Relaxed surfaces of TlBiPb2Cs4F12 (P-1)

Miller indices refer to the conventional cell with roughly a = 7.0 Å, b = 9.7 Å, c = 6.9 Å, alpha = 90.0°, beta = 90.0°, gamma = 90.0°. A slab's termination, or an adsorbate's site, needn't be the most stable one. Unless it was free, the lattice is the bulk crystal's, which may come from another functional.

A (010) slab (2 Bi, 8 Cs, 24 F, 4 Pb and 2 Tl atoms), relaxed in r2SCAN with the first 20 atoms held:
40
Lattice="6.9186 0 0 -0.0362 6.922 0 0 0 33.7131" pbc="T T F"
F 1.508 1.865 12.912
F 1.686 5.275 13.115
Pb 6.782 0.01 13.298
Pb 3.305 3.471 13.298
F 4.923 1.666 13.482
F 5.102 5.076 13.685
F 0.361 0.337 15.597
Cs 6.767 3.316 15.673
Cs 3.259 6.841 15.682
F 2.991 3.457 15.835
F 5.199 4.574 17.878
F 4.366 1.523 18.015
Tl 6.737 0.013 18.142
Bi 3.259 3.474 18.142
F 2.153 5.425 18.269
F 1.32 2.374 18.407
F 3.527 3.491 20.45
Cs 3.26 0.107 20.603
Cs 6.67 3.632 20.612
F 6.158 6.611 20.688
Tl 6.756 0.064 8.542
Bi 3.319 3.522 8.663
F 4.837 5.066 8.984
F 4.854 2.005 9.053
F 1.805 5.031 9.131
F 1.819 2.019 9.19
F 3.449 3.572 10.779
Cs 6.77 3.554 10.949
F 6.537 6.882 10.899
Cs 3.339 0.061 10.957
F 1.729 2.009 22.792
Pb 6.708 0.184 23.043
Pb 3.295 3.7 23.044
F 1.364 5.298 23.085
F 4.913 1.947 23.21
F 5.091 5.519 23.647
Cs 3.122 0.345 25.142
Cs 6.853 3.507 25.144
F 2.935 3.35 25.242
F 0.178 0.508 25.321

A (010) slab (2 Bi, 8 Cs, 24 F, 4 Pb and 2 Tl atoms), relaxed in r2SCAN with the first 20 atoms held:
40
Lattice="6.9186 0 0 -0.0362 6.922 0 0 0 33.8438" pbc="T T F"
F 5.29 4.567 13.156
F 4.457 1.517 13.293
Tl 6.828 0.007 13.42
Bi 3.35 3.468 13.42
F 2.244 5.419 13.547
F 1.411 2.368 13.685
F 3.618 3.485 15.728
Cs 3.35 0.1 15.881
Cs 6.761 3.626 15.89
F 6.249 6.605 15.966
F 1.508 1.865 17.878
F 1.686 5.275 18.081
Pb 6.782 0.01 18.265
Pb 3.305 3.471 18.265
F 4.923 1.666 18.448
F 5.102 5.076 18.651
F 0.361 0.337 20.563
Cs 6.767 3.316 20.639
Cs 3.259 6.841 20.648
F 2.991 3.457 20.801
Pb 6.767 6.746 8.672
Pb 3.304 3.33 8.759
F 1.737 1.658 9.07
F 4.901 1.751 9.105
F 5.146 5.116 9.116
F 1.438 5.16 9.12
F 6.762 0.069 10.805
Cs 6.792 3.268 10.944
F 3.205 3.443 11.04
Cs 3.35 6.798 10.952
F 4.513 1.59 22.936
F 5.306 4.64 22.969
Bi 3.358 3.485 23.166
Tl 6.85 0.061 23.266
F 1.634 2.161 23.692
F 2.04 5.299 23.657
F 3.834 3.334 25.29
Cs 3.53 0.214 25.442
Cs 6.788 3.827 25.449
F 6.259 6.612 25.705

A (101) slab (3 Bi, 12 Cs, 36 F, 6 Pb and 3 Tl atoms), relaxed in r2SCAN with the first 28 atoms held:
60
Lattice="9.6886 0 0 -0.0699 9.8122 0 0 0 30.9571" pbc="T T F"
F 9.377 0.594 12.744
Cs 7.156 2.577 12.945
F 5.185 0.141 13.006
Cs 7.131 7.416 12.969
Cs 2.408 2.32 13.131
F 4.379 4.757 13.071
Cs 2.363 7.294 13.107
F 0.187 4.304 13.333
F 9.455 7.06 14.876
F 2.42 9.669 14.882
F 7.289 4.706 15.263
F 4.917 7.322 15.342
Pb 4.749 4.901 15.479
Bi 9.594 4.901 15.479
Pb 4.714 9.807 15.479
Tl 9.559 9.807 15.479
F 4.582 2.479 15.615
F 2.21 5.095 15.694
F 7.079 0.132 16.075
F 0.044 2.741 16.081
F 9.312 5.497 17.625
Cs 7.136 2.507 17.85
Cs 7.091 7.481 17.826
F 5.12 5.044 17.887
Cs 2.368 2.385 17.988
Cs 2.343 7.224 18.012
F 4.314 9.66 17.951
F 0.122 9.207 18.213
F 4.123 0.099 8.426
F 0.686 0.041 8.5
Cs 2.452 2.311 8.574
Cs 2.371 7.623 8.834
F 0.286 2.276 10.527
Bi 9.569 0.109 10.608
F 7.156 0.493 10.634
F 2.43 5.044 10.556
Pb 4.901 0.05 10.657
Pb 4.769 4.877 10.809
Tl 9.551 4.907 10.786
F 4.497 2.32 10.886
F 2.042 0.04 11.017
F 4.614 7.145 11.053
F 0.088 7.662 11.059
F 6.977 5.025 11.522
F 2.522 4.776 19.435
F 9.411 2.139 19.898
F 4.884 2.656 19.904
F 7.456 9.761 19.94
Pb 4.73 4.924 20.149
F 5.002 7.481 20.071
Tl 9.636 4.895 20.171
F 2.343 9.308 20.323
Bi -0.07 9.692 20.349
Pb 4.598 9.751 20.3
F 7.069 4.757 20.401
F 9.212 7.525 20.43
Cs 7.128 2.178 22.123
Cs 7.047 7.49 22.383
F 5.376 9.702 22.532
F 8.813 9.76 22.457

A (010) slab (3 Bi, 12 Cs, 36 F, 6 Pb and 3 Tl atoms), relaxed in r2SCAN with the first 20 atoms held:
60
Lattice="6.9186 0 0 -0.0362 6.922 0 0 0 43.4013" pbc="T T F"
F 5.199 4.574 17.878
F 4.366 1.523 18.015
Tl 6.737 0.013 18.142
Bi 3.259 3.474 18.142
F 2.153 5.425 18.269
F 1.32 2.374 18.407
F 3.527 3.491 20.45
Cs 3.26 0.107 20.603
Cs 6.67 3.632 20.612
F 6.158 6.611 20.688
F 1.417 1.872 22.6
F 1.596 5.282 22.803
Pb 6.691 0.016 22.986
Pb 3.214 3.477 22.986
F 4.832 1.673 23.17
F 5.011 5.083 23.373
F 0.27 0.343 25.285
Cs 6.676 3.322 25.361
Cs 3.168 6.848 25.37
F 2.9 3.464 25.523
Tl 6.874 0.017 8.565
Bi 3.454 3.518 8.732
F 1.924 1.997 9.045
F 4.944 1.963 9.165
F 1.892 4.995 9.156
F 4.951 5.039 9.287
F 3.39 3.446 10.834
F 0.192 0.187 10.891
Cs 3.273 0.062 11.03
Cs -0.01 3.383 11.013
Pb 6.717 6.879 13.334
F 1.517 1.602 13.363
Pb 3.269 3.43 13.439
F 1.548 5.239 13.446
F 4.981 1.799 13.607
F 4.921 5.017 13.786
F 0.179 0.182 15.581
Cs 6.762 3.324 15.673
Cs 3.196 6.876 15.673
F 3.021 3.397 15.827
F 4.452 1.657 27.564
F 5.264 4.713 27.573
Bi 3.311 3.552 27.832
Tl 6.711 0.068 27.902
F 1.568 2.231 28.275
F 1.963 5.36 28.3
F 3.796 3.349 29.973
Cs 3.225 0.38 30.264
Cs 6.833 3.797 30.255
F 5.995 6.567 30.449
F 1.848 2.313 32.446
Pb 3.434 3.975 32.62
Pb 6.765 0.401 32.667
F 1.47 5.578 32.722
F 4.999 2.226 32.885
F 5.206 5.778 33.401
Cs 3.203 0.617 34.765
F 3.08 3.677 34.791
Cs 0.067 3.751 34.762
F 0.267 0.742 34.921

A (010) slab (3 Bi, 12 Cs, 36 F, 6 Pb and 3 Tl atoms), relaxed in r2SCAN with the first 22 atoms held:
60
Lattice="6.9186 0 0 -0.0362 6.922 0 0 0 43.5319" pbc="T T F"
F 6.249 6.605 15.966
F 1.508 1.865 17.878
F 1.686 5.275 18.081
Pb 6.782 0.01 18.265
Pb 3.305 3.471 18.265
F 4.923 1.666 18.448
F 5.102 5.076 18.651
F 0.361 0.337 20.563
Cs 6.767 3.316 20.639
Cs 3.259 6.841 20.648
F 2.991 3.457 20.801
F 5.199 4.574 22.844
F 4.366 1.523 22.982
Tl 6.737 0.013 23.109
Bi 3.259 3.474 23.109
F 2.153 5.425 23.236
F 1.32 2.374 23.373
F 3.527 3.491 25.416
Cs 3.26 0.107 25.569
Cs 6.67 3.632 25.578
F 6.158 6.611 25.654
F 1.417 1.872 27.566
Pb 6.608 0.036 8.766
Pb 3.092 3.516 8.814
F 4.687 1.945 9.148
F 4.952 5.297 9.169
F 1.519 1.857 9.252
F 1.233 5.398 9.324
F 6.396 0.319 10.876
F 3.124 3.659 11.029
Cs 3.267 0.026 11.075
Cs 6.54 3.487 11.061
F 4.788 5.089 13.505
Tl 6.796 0.049 13.563
Bi 3.28 3.482 13.574
F 4.942 1.993 13.788
F 1.775 5.045 13.967
F 1.756 1.946 14.17
F 3.569 3.64 15.732
Cs 3.339 0.019 15.925
Cs 6.737 3.574 15.919
F 1.329 5.445 27.428
Pb 6.638 0.035 27.928
Pb 3.07 3.577 27.859
F 4.636 1.905 28.086
F 4.942 5.212 28.244
F 0.427 6.278 30.118
Cs 3.209 0.186 30.157
F 2.672 3.225 30.217
Cs 6.469 3.534 30.199
F 4.864 5.068 32.41
F 4.31 2.069 32.48
Tl 6.604 0.266 32.639
Bi 2.978 3.805 32.576
F 1.407 2.362 33.15
F 1.585 5.526 33.281
F 3.459 3.68 34.667
Cs 3.275 0.46 34.828
Cs 6.412 3.996 34.829
F 6.005 6.821 35.018

A (-111) slab (3 Bi, 12 Cs, 36 F, 6 Pb and 3 Tl atoms), relaxed in r2SCAN with the first 26 atoms held:
60
Lattice="9.7612 0 0 4.8237 10.891 0 0 0 30.3132" pbc="T T F"
F 7.257 4.603 12.539
F 5.424 9.75 12.554
Cs 7.398 1.143 13.234
F 4.62 6.678 13.206
Cs 2.493 1.104 13.29
F 10.314 6.314 13.394
F 12.435 9.159 14.005
F 9.868 3.026 14.364
Bi 4.821 8.65 14.418
Tl 9.702 8.65 14.418
F 4.712 3.383 14.472
F 6.968 8.141 14.831
F 4.266 0.094 15.442
Cs 12.087 5.304 15.546
Cs 7.182 5.266 15.602
F 5.022 10.621 15.63
F 7.323 1.805 16.297
F 4.218 7.55 16.282
Pb 4.848 2.084 16.6
Pb 9.729 2.084 16.6
F 2.373 2.362 16.903
F 10.302 7.508 16.919
F 9.498 4.437 17.57
Cs 7.338 9.793 17.598
Cs 12.195 9.754 17.654
F 5.431 4.073 17.759
F 5.439 1.839 8.889
Cs 7.424 3.806 9.396
Bi 4.914 0.091 10.031
Tl 4.945 10.838 10.159
F 2.724 0.34 10.381
F 5.328 5.746 10.402
F 9.503 5.82 10.451
F 11.869 10.68 10.486
F 9.37 2.034 11.06
Cs 11.991 7.535 11.285
F 4.997 1.515 11.544
Cs 7.367 7.529 11.517
F 9.572 9.595 11.771
Pb 4.843 4.445 12.216
Pb 9.855 4.367 12.236
F 2.465 4.532 12.215
F 7.444 6.904 18.152
Tl 4.971 6.537 18.646
F 4.967 0.599 18.678
F 9.58 0.813 18.735
F 11.901 6.279 18.716
Bi 9.713 6.501 18.769
F 9.97 8.555 19.559
F 4.586 8.919 19.588
Cs 7.361 3.048 19.777
Cs 2.355 3.359 19.839
F 2.376 0.296 20.302
F 7.192 0.012 20.669
Pb 0.086 0.09 20.825
Pb 4.797 0.103 20.808
F 10.229 5.876 20.859
F 4.853 2.271 21.05
F 9.78 2.295 21.109
Cs 12.202 7.889 21.362
